Relaxed crystal structures

PrCuGa3 (I4mm), relaxed in r2SCAN:
{"group": "I4mm", "cell": {"a": 4.217, "c": 10.453}, "sites": [["Pr", "2a", 0, 0, 0], ["Cu", "2a", 0, 0, 0.3677], ["Ga", "2a", 0, 0, 0.5964], ["Ga", "4b", 0, 0.5, 0.2509]]}

SmCuGa3 (I4mm), relaxed in r2SCAN:
{"group": "I4mm", "cell": {"a": 4.151, "c": 10.454}, "sites": [["Sm", "2a", 0, 0, 0], ["Cu", "2a", 0, 0, 0.3697], ["Ga", "2a", 0, 0, 0.5949], ["Ga", "4b", 0, 0.5, 0.2503]]}

LuCuGa3 (I4mm), relaxed in r2SCAN:
{"group": "I4mm", "cell": {"a": 3.979, "c": 10.778}, "sites": [["Lu", "2a", 0, 0, 0], ["Cu", "2a", 0, 0, 0.3857], ["Ga", "2a", 0, 0, 0.6007], ["Ga", "4b", 0, 0.5, 0.2559]]}

ScCuGa3 (I4mm), relaxed in r2SCAN:
{"group": "I4mm", "cell": {"a": 3.918, "c": 10.77}, "sites": [["Sc", "2a", 0, 0, 0], ["Cu", "2a", 0, 0, 0.3863], ["Ga", "2a", 0, 0, 0.5984], ["Ga", "4b", 0, 0.5, 0.2555]]}

LuCuGa3 (I-4m2), relaxed in r2SCAN:
{"group": "I-4m2", "cell": {"a": 3.993, "c": 10.672}, "sites": [["Lu", "2a", 0, 0, 0], ["Cu", "2c", 0, 0.5, 0.25], ["Ga", "2d", 0, 0.5, 0.75], ["Ga", "4e", 0, 0, 0.3878]]}

LuCuGa3 (I4mm), relaxed in BEEF-vdW:
{"group": "I4mm", "cell": {"a": 4.038, "c": 11.046}, "sites": [["Lu", "2a", 0, 0, 0], ["Cu", "2a", 0, 0, 0.3879], ["Ga", "2a", 0, 0, 0.601], ["Ga", "4b", 0, 0.5, 0.2562]]}

LuCuGa3 (P4/nmm), relaxed in r2SCAN:
{"group": "P4/nmm", "origin": 2, "cell": {"a": 3.994, "c": 10.806}, "sites": [["Lu", "2c", 0.25, 0.25, 0.7684], ["Cu", "2c", 0.25, 0.25, 0.1345], ["Ga", "2c", 0.25, 0.25, 0.348], ["Ga", "2a", 0.75, 0.25, 0], ["Ga", "2b", 0.75, 0.25, 0.5]]}

LuCuGa3 (Cccm), relaxed in r2SCAN:
{"group": "Cccm", "cell": {"a": 10.596, "b": 5.65, "c": 5.702}, "sites": [["Lu", "4e", 0.25, 0.25, 0], ["Cu", "4a", 0, 0, 0.25], ["Ga", "4b", 0, 0.5, 0.25], ["Ga", "8l", 0.1372, 0.7721, 0]]}

LuCuGa3 (Cmcm), relaxed in r2SCAN:
{"group": "Cmcm", "cell": {"a": 5.636, "b": 10.77, "c": 5.632}, "sites": [["Lu", "4c", 0, 0.7437, 0.25], ["Cu", "4c", 0, 0.1359, 0.25], ["Ga", "4c", 0, 0.3504, 0.25], ["Ga", "8e", 0.2429, 0, 0]]}
